Relaxed point defects in CaAg5Al7 (Imm2)

Each is one defect in a periodic cell, named by the atoms that it adds and removes. Nearby atoms may have rearranged, and its site needn't be the most stable one. Unless it was free, the lattice is the bulk crystal's, which may come from another functional.

One Ca vacancy (Ag20Al28Ca3), relaxed in r2SCAN:
51
Lattice="5.4948 0 -9.0859 5.4948 0 9.0859 -5.4948 -9.2155 0" pbc="T T T"
Al 2.747 -4.608 -7.764
Ag 1.386 -6.973 -6.849
Ag 4.109 -2.243 -6.849
Al 5.495 0 -5.969
Al 0 -6.678 -4.59
Al 5.495 -2.537 -4.59
Al 2.763 -7.88 -4.498
Ca 2.747 -4.608 -4.544
Al 2.732 -1.336 -4.498
Al 5.495 0 -3.271
Al 0 -4.614 -2.46
Al 5.495 -4.601 -2.46
Ag -1.363 -6.86 -2.301
Ag 1.363 -6.86 -2.301
Ag 4.12 -6.821 -2.32
Ag 1.375 -2.394 -2.32
Ag 4.131 -2.356 -2.301
Ag 6.858 -2.356 -2.301
Ag 2.71 0 -1.873
Ag 8.279 0 -1.873
Al 2.747 -4.608 -1.313
Al -2.78 -7.197 -0.047
Al 2.78 -7.197 -0.047
Al 5.495 -6.037 0.037
Al 0 -3.179 0.037
Al 2.715 -2.018 -0.047
Al 8.274 -2.018 -0.047
Ca 5.495 0 -0.012
Al 0 -5.902 0.059
Al 5.495 -3.314 0.059
Al 2.747 -4.608 1.321
Al 2.731 0 2.039
Al 8.259 0 2.039
Ag -1.377 -6.987 2.227
Ag 1.377 -6.987 2.227
Ag 4.109 -6.973 2.237
Ag 1.386 -2.243 2.237
Ag 4.118 -2.229 2.227
Ag 6.871 -2.229 2.227
Ag 0 -4.608 2.693
Ag 5.495 -4.608 2.693
Al 5.495 0 3.272
Al 0 -6.669 4.506
Ca 2.747 -4.608 4.542
Al 5.495 -2.546 4.506
Al 2.732 -7.88 4.588
Al 2.763 -1.336 4.588
Al 5.495 0 5.976
Ag 1.375 -6.821 6.766
Ag 4.12 -2.394 6.766
Al 2.747 -4.608 7.773

One Ag vacancy (Ag19Al28Ca4), relaxed in r2SCAN:
51
Lattice="5.4948 0 -9.0859 5.4948 0 9.0859 -5.4948 -9.2155 0" pbc="T T T"
Al 2.798 -4.616 -7.771
Ag 1.365 -6.971 -6.872
Ag 4.107 -2.237 -6.854
Al -0.032 -9.209 -5.858
Ca 2.746 -4.594 -4.551
Al 5.494 -2.552 -4.58
Al 0.081 -6.664 -4.518
Al 2.788 -1.329 -4.487
Al 2.669 -7.853 -4.447
Al 0.085 -9.2 -3.209
Al 0.114 -4.707 -2.451
Al 5.481 -4.619 -2.47
Ag 4.007 -6.789 -2.341
Ag 1.364 -2.367 -2.324
Ag 4.127 -2.37 -2.305
Ag 6.866 -2.389 -2.293
Ag -1.187 -6.927 -2.243
Ag -2.76 -9.206 -1.856
Ag 2.665 -9.161 -1.931
Al 2.702 -4.632 -1.327
Al -2.735 -7.167 -0.054
Al 2.66 -7.164 -0.116
Al 8.236 -2.026 -0.052
Ca 5.463 -9.203 -0.009
Al 0.021 -5.959 0.047
Al 5.439 -5.954 0.043
Al -0.026 -3.267 0.049
Al 5.464 -3.275 0.045
Al 2.741 -2.065 -0.046
Ca 5.484 -0.014 0.011
Al 2.766 -4.613 1.326
Al -2.755 -9.203 2.094
Al 2.745 -9.211 2.086
Ag 1.367 -7.004 2.234
Ag 4.103 -6.973 2.243
Ag 1.377 -2.225 2.235
Ag 4.116 -2.22 2.23
Ag 6.872 -2.232 2.233
Ag -1.394 -6.973 2.252
Ag 0.013 -4.611 2.679
Ag 5.487 -4.601 2.691
Al -0.035 -9.201 3.237
Al -0.012 -6.65 4.52
Al 5.485 -2.53 4.503
Al 2.828 -7.866 4.624
Ca 2.769 -4.617 4.552
Al 2.747 -1.334 4.61
Al -0.077 -9.191 5.884
Ag 1.387 -6.823 6.77
Ag 4.133 -2.417 6.781
Al 2.821 -4.63 7.759

One Al vacancy (Ag20Al27Ca4), relaxed in r2SCAN:
51
Lattice="5.4948 0 -9.0859 5.4948 0 9.0859 -5.4948 -9.2155 0" pbc="T T T"
Al 2.711 -4.608 -7.742
Ag 1.378 -6.986 -6.86
Ag 4.117 -2.229 -6.848
Al 0 -9.202 -5.844
Al 0 -6.64 -4.568
Al 5.495 -2.567 -4.584
Al 2.718 -7.873 -4.478
Ca 2.728 -4.608 -4.542
Al 2.718 -1.343 -4.478
Al 0 -9.186 -3.195
Al 5.495 -4.608 -2.498
Ag -1.35 -6.768 -2.309
Ag 1.35 -6.768 -2.309
Ag 4.119 -6.836 -2.31
Ag 1.35 -2.447 -2.309
Ag 4.119 -2.379 -2.31
Ag 6.871 -2.379 -2.31
Ag 2.747 0 -1.89
Ag 8.242 0 -1.89
Al 2.696 -4.608 -1.306
Al -2.722 -7.174 -0.054
Al 2.722 -7.174 -0.054
Al 2.722 -2.041 -0.054
Al 8.268 -2.041 -0.054
Ca 0 -9.207 -0.003
Al 0 -5.927 -0.016
Al 5.495 -5.945 0.046
Al 0 -3.289 -0.016
Al 5.495 -3.271 0.046
Ca 0 -0.008 -0.003
Al 2.784 -4.608 1.344
Al 2.747 0 2.078
Al 8.242 0 2.078
Ag -1.378 -6.987 2.237
Ag 1.378 -6.987 2.237
Ag 4.117 -6.986 2.226
Ag 1.378 -2.229 2.237
Ag 4.117 -2.229 2.226
Ag 6.873 -2.229 2.226
Ag 0 -4.608 2.659
Ag 5.495 -4.608 2.683
Al 5.495 -0.013 3.242
Al 0 -6.648 4.502
Ca 2.766 -4.608 4.544
Al 5.495 -2.576 4.517
Al 2.777 -7.873 4.608
Al 2.777 -1.343 4.608
Al 5.495 -0.03 5.891
Ag 1.376 -6.836 6.776
Ag 4.145 -2.447 6.777
Al 2.799 -4.608 7.78
